Relaxed structures: amorphous Ge25Sb24Se37.7Te13.3

A learned potential made each cell by melting and quenching, and set its density. DFT then relaxed only the atoms.

A cell of the glass (Ge20Sb20Se31Te11), relaxed in r2SCAN-D3:
82
Lattice="13.577 0 0 0 13.577 0 0 0 13.577" pbc="T T T"
Se 8.078 4.538 0.539
Se 2.128 13.256 0.621
Se 1.108 3.6 0.821
Te 0.606 7.229 0.833
Se 9.964 1.278 1.222
Ge 13.364 13.261 1.415
Ge 12.423 2.028 1.628
Te 9.392 10.707 1.885
Sb 10.495 7.553 2.076
Ge 9.488 3.585 2.152
Sb 6.652 10.105 2.178
Se 11.468 5.062 2.432
Se 5.51 0.651 2.452
Se 4.657 3.854 2.707
Se 13.088 11.826 3.315
Sb 8.991 0.222 3.431
Sb 2.853 0.906 3.357
Sb 8.066 6.834 3.536
Se 4.184 7.483 3.497
Ge 5.492 12.119 3.628
Se 3.113 11.846 3.769
Sb 1.335 7.846 3.892
Se 12.615 1.997 4.075
Ge 5.945 2.401 4.237
Ge 11.54 13.45 4.313
Sb 8.669 2.882 4.487
Te 1.152 5.136 4.6
Ge 4.068 5.248 4.599
Se 7.407 9.16 4.593
Se 12.191 8.057 4.839
Ge 11.924 5.551 5.107
Ge 4.878 8.941 5.471
Se 3.631 1.738 5.74
Ge 6.316 5.386 5.886
Se 6.271 12.427 5.885
Sb 9.059 6.014 6.293
Se 10.999 12.645 6.504
Se 2.003 8.6 6.661
Ge 4.233 13.259 6.856
Se 0.95 0.717 7.084
Se 5.357 7.223 7.241
Ge 12.985 8.651 7.208
Sb 1.946 11.883 7.201
Se 6.27 3.438 7.39
Se 9.827 2.4 7.698
Sb 2.619 6.336 7.78
Ge 12.419 0.24 8.015
Sb 8.257 8.101 8.119
Te 13.092 6.079 8.233
Ge 7.415 0.495 8.606
Ge 8.299 4.065 8.585
Se 4.823 0.227 9.095
Sb 11.849 2.627 9.243
Te 4.801 10.019 9.348
Te 10.605 8.925 9.616
Se 8.313 11.977 9.555
Se 12.54 12.068 9.609
Sb 4.871 3.303 10.004
Sb 2.762 11.825 10.013
Ge 8.121 6.218 10.126
Sb 3.187 7.405 10.408
Se 5.635 5.787 10.594
Te 7.482 2.343 10.688
Te 1.011 9.501 10.714
Sb 12.404 7.027 10.884
Se 1.088 1.32 10.977
Se 1.796 5.155 11.128
Se 10.913 1.508 11.408
Ge 12.707 13.551 11.427
Se 10.967 5.077 11.831
Ge 5.684 9.947 11.897
Sb 8.58 12.492 12.021
Te 7.674 8.007 12.523
Sb 9.768 9.89 12.639
Te 4.486 2.593 12.862
Te 5.901 12.315 13.026
Ge 2.041 1.818 13.121
Se 12.434 11.983 13.171
Sb 2.927 5.267 13.449
Ge 9.541 6.314 13.406
Se 4.096 8.816 13.439
Sb 1.693 9.695 13.517

A cell of the glass (Ge21Sb20Se31Te11), relaxed in r2SCAN-D3:
83
Lattice="13.6228 0 0 0 13.6228 0 0 0 13.6228" pbc="T T T"
Sb 2.649 1.165 0.014
Te 6.954 4.553 0.112
Sb 0.618 4.221 0.268
Sb 7.376 10.933 0.278
Se 12.421 8.485 0.512
Ge 9.463 3.885 0.697
Se 0.236 1.652 0.751
Sb 11.531 10.662 1.689
Se 0.228 11.85 1.845
Ge 6.907 1.631 1.999
Ge 3.452 7.227 2
Se 8.997 8.004 2.228
Sb 11.107 6.425 2.29
Se 8.571 13.344 2.53
Te 3.853 10.028 2.673
Se 1.214 6.585 2.865
Se 9.889 4.035 3.009
Se 4.94 0.324 3.166
Sb 6.566 9.931 3.542
Sb 6.982 5.525 3.656
Se 2.441 3.149 3.888
Se 12.456 1.179 4.024
Se 4.651 6.61 4.143
Ge 13.522 12.673 4.092
Sb 6.807 12.656 4.546
Sb 9.955 0.902 4.576
Se 12.092 8.963 4.581
Se 6.645 3.198 4.821
Sb 2.004 5.496 5.041
Sb 4.329 2.05 5.225
Te 2.227 12.813 5.179
Ge 12.149 11.141 5.438
Se 9.92 12.012 5.435
Se 12.839 5.569 5.617
Se 7.983 6.609 5.886
Te 2.536 8.851 5.92
Sb 6.75 9.149 6.474
Sb 13.07 8.031 6.895
Se 5.088 11.514 6.855
Ge 2.543 11.17 7.35
Ge 4.457 7.867 7.426
Se 8.582 1.734 7.489
Te 0.431 2.357 7.569
Ge 7.279 4.844 7.649
Te 4.514 5.162 7.686
Ge 8.733 10.912 7.716
Se 12.937 11.031 7.687
Ge 12.679 4.709 7.952
Se 10.832 7.83 8.289
Ge 7.784 13.223 8.346
Ge 5.269 13.448 8.508
Sb 12.012 0.769 8.7
Se 1.007 6.072 8.832
Ge 10.857 10.167 8.967
Sb 10.13 3.03 9.157
Ge 1.606 3.453 9.925
Te 7.858 6.301 9.868
Te 4.072 8.714 9.863
Se 7.859 9.714 9.934
Se 5.406 2.718 10.212
Ge 3.966 4.739 10.401
Te 9.078 13.147 10.633
Se 5.006 12.402 10.698
Te 2.022 0.759 10.801
Ge 5.488 6.744 10.884
Ge 13.385 6.549 10.956
Te 0.36 10.772 11.225
Ge 7.098 11.476 11.293
Ge 8.994 2.026 11.401
Se 13.234 3.968 11.4
Sb 13.022 13.599 11.386
Ge 11.427 9.74 11.571
Ge 6.696 2.475 12.147
Se 1.8 6.773 12.463
Se 10.602 11.623 13.075
Sb 8.524 8.353 13.256
Se 3.152 3.73 13.43
Se 6.058 0.623 13.486
Se 10.153 1.777 13.493
Se 10.899 5.572 13.464
Sb 5.756 7.542 13.472
Sb 4.551 10.2 13.494
Sb 1.35 9.059 13.564

A cell of the glass (Ge21Sb20Se31Te11), relaxed in r2SCAN-D3:
83
Lattice="13.6228 0 0 0 13.6228 0 0 0 13.6228" pbc="T T T"
Sb 2.429 6.169 0.44
Sb 10.168 7.372 0.436
Ge 12.906 4.555 0.582
Ge 9.631 10.437 0.689
Te 5.088 3.778 0.893
Se 11.998 11.075 1.003
Te 13.396 7.085 1.052
Se 9.085 3.474 1.459
Se 2.074 0.521 1.566
Ge 10.094 1.285 1.559
Se 8.667 12.922 1.718
Ge 6.345 0.098 1.876
Ge 6.667 7.369 2.424
Se 4.409 8.063 2.456
Sb 2.93 4.145 2.697
Se 12.922 3.517 2.768
Ge 12.179 1.21 2.933
Se 1.269 9.57 2.996
Sb 13.236 12.255 2.968
Se 5.115 12.165 3.242
Sb 6.633 2.412 3.261
Sb 9.976 6.898 3.307
Ge 3.421 0.238 3.518
Se 8.199 8.809 3.52
Se 6.619 5.562 3.977
Ge 4.232 6.117 3.99
Se 11.335 8.781 4.49
Ge 0.027 8.437 4.681
Sb 4.225 2.408 4.774
Te 0.922 6.017 4.952
Sb 2.693 10.471 5.106
Sb 8.937 12.012 5.247
Se 1.917 12.98 5.194
Se 11.763 1.415 5.372
Te 7.994 0.997 5.625
Sb 11.826 12.356 5.633
Ge 0.37 2.834 5.977
Ge 3.153 7.134 6.046
Se 0.634 9.743 6.576
Se 5.48 11.312 6.632
Ge 5.462 0.197 6.779
Se 10.246 4.414 6.753
Te 6.974 7.72 7.185
Se 3.933 5.097 7.276
Ge 9.753 7.585 7.546
Ge 12.466 4.213 7.559
Se 6.963 3.795 7.941
Se 10.574 9.948 7.917
Se 1.766 1.855 7.958
Se 13.194 6.482 8.044
Sb 8.559 11.537 8.061
Sb 4.826 9.484 8.395
Sb 9.745 0.472 8.878
Ge 5.879 5.906 8.906
Ge 9.4 3.807 8.996
Sb 12.236 12.687 8.958
Sb 2.243 4.29 9.149
Se 5.871 0.228 9.309
Se 2.454 11.116 9.268
Ge 0.164 1.108 9.714
Ge 6.152 2.505 9.816
Te 12.386 3.345 10.075
Te 9.6 6.767 10.155
Se 2.835 7.316 10.189
Se 12.951 9.313 10.373
Sb 12.422 6.625 10.549
Ge 1.666 9.329 10.599
Se 4.203 3.599 10.719
Te 5.987 10.02 10.869
Ge 3.87 11.716 11.386
Sb 8.63 0.203 11.572
Se 1.235 0.394 11.637
Se 7.632 2.821 11.595
Te 9.779 10.819 11.62
Sb 12.367 12.015 11.819
Ge 4.074 7.823 12.345
Te 11.141 1.059 12.712
Se 2.525 9.827 12.798
Se 1.254 4.102 12.854
Sb 10.432 4.543 13.107
Sb 3.52 1.648 13.281
Se 5.536 13.519 13.273
Te 7.375 7 13.604

A cell of the glass (Ge19Sb18Se29Te10), relaxed in r2SCAN-D3:
76
Lattice="13.2304 0 0 0 13.2304 0 0 0 13.2304" pbc="T T T"
Se 6.237 1.166 0.058
Se 2.507 1.282 0.176
Sb 8.704 4.497 0.192
Ge 7.285 7.989 0.502
Ge 12.512 11.986 0.523
Ge 0.674 5.469 0.672
Se 1.483 10.995 0.711
Ge 6.186 3.544 0.769
Se 9.703 1.466 0.929
Sb 3.448 8.444 1.277
Sb 4.915 11.037 1.357
Se 12.025 4.174 1.651
Ge 10.964 9.535 1.711
Se 5.565 6.982 1.825
Ge 7.672 0.035 1.914
Te 13.161 8.079 1.857
Se 2.206 4.757 2.557
Te 8.742 8.502 2.594
Se 11.399 11.705 2.644
Se 0.46 1.115 3.294
Sb 5.328 3.351 3.332
Ge 0.339 3.498 3.265
Ge 3.106 1.296 3.503
Se 6.828 1.307 3.821
Se 3.764 12.086 3.817
Te 9.37 4.917 4.057
Sb 1.369 11.16 4.206
Se 2.48 8.796 4.439
Ge 0.255 7.406 4.494
Sb 6.604 5.473 5.046
Se 5.973 9.214 5.123
Se 11.963 9.243 5.206
Sb 8.911 11.581 5.343
Se 10.11 1.385 5.481
Se 13.107 4.145 5.53
Ge 10.768 3.596 5.763
Se 3.222 1.825 5.933
Ge 0.86 1.299 6.247
Te 3.52 5.507 6.217
Sb 8.921 7.337 6.569
Sb 3.982 8.723 6.735
Ge 7.7 9.664 6.72
Se 1.276 11.819 6.784
Sb 11.124 12.417 7.037
Sb 7.132 13.131 7.042
Ge 11.321 8.182 7.258
Sb 3.908 11.69 7.355
Te 6.975 4.035 7.511
Te 10.767 4.287 8.317
Sb 12.971 6.293 8.314
Se 6.781 10.966 8.521
Sb 9.375 0.848 8.588
Sb 4.559 5.118 8.721
Ge 8.576 5.894 8.85
Se 1.611 8.508 8.804
Ge 1.361 1.952 8.982
Se 5.731 7.682 9.001
Te 10.964 10.06 9.042
Te 4.073 1.623 9.318
Sb 2.802 10.826 9.866
Te 13.2 0.053 10.339
Se 1.292 3.77 10.712
Se 12.052 6.795 10.688
Ge 4.586 8.99 10.686
Sb 13.182 9.143 10.725
Se 8.743 12.676 10.766
Se 8.612 3.334 11.077
Ge 3.271 2.718 11.557
Se 8.071 6.638 11.99
Se 3.108 7.702 12.032
Ge 8.486 1.269 12.172
Te 6.507 10.035 12.247
Se 4.556 4.486 12.494
Ge 3.206 12.134 12.628
Se 10.931 10.407 12.702
Sb 13.009 1.27 12.859

A cell of the glass (Ge20Sb20Se31Te11), relaxed in r2SCAN-D3:
82
Lattice="13.577 0 0 0 13.577 0 0 0 13.577" pbc="T T T"
Se 10.895 7.69 0.428
Se 4.852 3.294 0.583
Te 12.804 10.909 0.581
Sb 4.382 0.587 0.808
Sb 0.613 0.655 0.914
Sb 5.797 9.432 1.049
Se 5.382 6.788 1.081
Se 1.259 3.256 1.301
Ge 10.773 2.129 1.65
Se 8.663 1.152 1.972
Se 10.967 4.424 2.049
Se 8.753 10.708 2.012
Se 2.421 13.49 2.538
Se 0.586 6.568 2.611
Ge 10.887 12.381 2.71
Ge 13.24 4.381 2.869
Se 12.456 0.978 3.002
Ge 4.538 6.981 3.477
Sb 10.08 8.76 3.498
Se 5.567 11.848 3.5
Sb 12.593 10.375 3.551
Se 3.167 8.869 3.717
Se 8.034 4.672 3.864
Se 3.645 4.854 3.912
Se 5.544 1.882 4.055
Ge 8.217 2.278 4.223
Se 6.527 7.818 4.37
Se 11.483 6.506 4.635
Ge 0.175 7.524 4.882
Ge 0.089 3.017 5.017
Ge 5.135 9.895 5.037
Te 9.82 12.794 5.393
Ge 5.213 3.895 5.532
Sb 1.592 12.246 5.524
Sb 5.893 13.348 5.598
Se 11.238 3.118 5.715
Se 1.094 5.333 6.099
Ge 7.396 4.979 6.202
Ge 11.379 10.732 6.17
Sb 9.109 9.324 6.316
Ge 11.406 0.923 6.577
Se 0.184 0.377 6.882
Sb 10.165 6.679 6.879
Se 3.619 13.155 6.923
Te 7.807 2.406 7.278
Sb 1.074 10.094 7.496
Sb 3.882 6.807 7.657
Te 3.815 3.443 7.802
Se 3.608 9.601 7.855
Ge 0.045 5.693 8.182
Se 12.28 7.642 8.179
Ge 11.61 11.611 8.622
Se 6.905 12.051 8.778
Te 10.697 0.552 9.147
Ge 5.998 2.577 9.11
Te 12.961 3.408 9.129
Se 6.011 7.068 9.081
Te 0.431 11.8 9.733
Sb 10.127 3.995 9.755
Te 2.101 6.229 9.815
Se 10.112 10.218 9.818
Sb 5.298 0.097 10.085
Ge 8.804 12.327 10.247
Te 9.766 6.783 10.326
Sb 3.589 10.151 10.593
Sb 1.017 8.833 10.747
Se 6.919 4.011 10.86
Ge 5.057 7.986 11.071
Sb 3.674 3.943 11.895
Sb 0.767 3.335 12.202
Te 7.113 9.22 12.16
Ge 10.894 4.301 12.309
Te 6.931 0.254 12.372
Se 2.848 0.634 12.36
Se 13.027 5.533 12.378
Ge 3.793 6.566 12.75
Se 11.151 1.938 12.877
Ge 7.267 2.887 13.042
Sb 9.029 6.157 12.987
Sb 10.16 10.11 13.43
Sb 1.769 8.196 13.548
Se 3.442 10.247 13.529

A cell of the glass (Ge20Sb18Se30Te10), relaxed in r2SCAN-D3:
78
Lattice="13.3376 0 0 0 13.3376 0 0 0 13.3376" pbc="T T T"
Sb 2.582 5.129 0.402
Ge 13.254 12.396 0.539
Se 5.98 6.172 0.569
Se 3.28 9.095 0.591
Sb 12.901 5.295 1.033
Se 8.663 3.559 1.102
Ge 8.16 6.993 1.322
Sb 7.068 1.607 1.68
Se 0.906 1.759 1.935
Sb 11.321 8.82 2.384
Sb 7.301 9.348 2.387
Se 8.69 13.041 2.537
Te 0.421 7.513 2.603
Ge 11.193 0.361 2.71
Se 1.053 11.364 2.701
Se 3.432 4.514 2.808
Ge 13.238 3.629 3.116
Sb 9.295 5.298 3.052
Se 4.026 13.245 3.188
Sb 6.022 5.521 3.308
Ge 1.706 0.22 3.547
Se 5.76 8.041 4.002
Ge 12.443 10.563 4.042
Te 11.01 2.624 4.124
Se 6.764 2.167 4.538
Te 9.643 8.346 4.658
Sb 1.62 4.906 4.792
Se 11.263 12.398 4.836
Ge 8.497 0.229 5.05
Te 6.71 11.54 5.375
Sb 4.767 0.712 5.518
Se 12.189 5.589 5.646
Se 1.106 0.629 5.733
Ge 2.732 2.603 5.757
Se 13.301 9.506 6.043
Te 4.693 5.172 6.085
Ge 11.628 7.787 6.249
Sb 8.11 5.601 6.747
Sb 10.533 3.928 7.228
Te 3.244 11.044 7.248
Sb 4.366 8.429 7.447
Te 9.694 10.809 7.644
Ge 7.037 10.521 7.827
Sb 6.26 3.728 7.955
Te 1.885 7.199 8.129
Ge 2.322 2.753 8.179
Ge 10.819 7.553 8.646
Se 0.08 2.168 8.711
Se 9.156 2.486 9.155
Ge 2.808 4.975 9.188
Se 11.672 5.317 9.217
Te 8.261 7.162 9.157
Se 6.45 12.599 9.227
Se 3.632 1.273 9.591
Ge 4.13 11.554 9.747
Se 5.109 5.1 9.94
Ge 10.392 10.773 10.097
Te 5.064 8.887 10.2
Se 11.868 8.882 10.341
Se 11.416 12.921 10.333
Ge 9.948 4.108 10.68
Sb 1.228 11.107 10.819
Ge 0.338 2.768 10.995
Se 1.231 5.026 11.063
Ge 8.039 5.585 11.489
Sb 2.487 8.547 11.471
Ge 7.228 12.307 11.534
Ge 2.414 1.61 11.649
Se 8.737 10.474 11.793
Se 8.027 1.138 12.199
Sb 11.544 2.924 12.594
Sb 10.561 0.21 12.675
Se 9.485 7.151 12.67
Se 2.233 12.718 12.685
Se 13.115 10.161 12.844
Se 5.501 11.882 12.991
Se 3.746 2.808 13.139
Sb 5.764 9.094 13.318
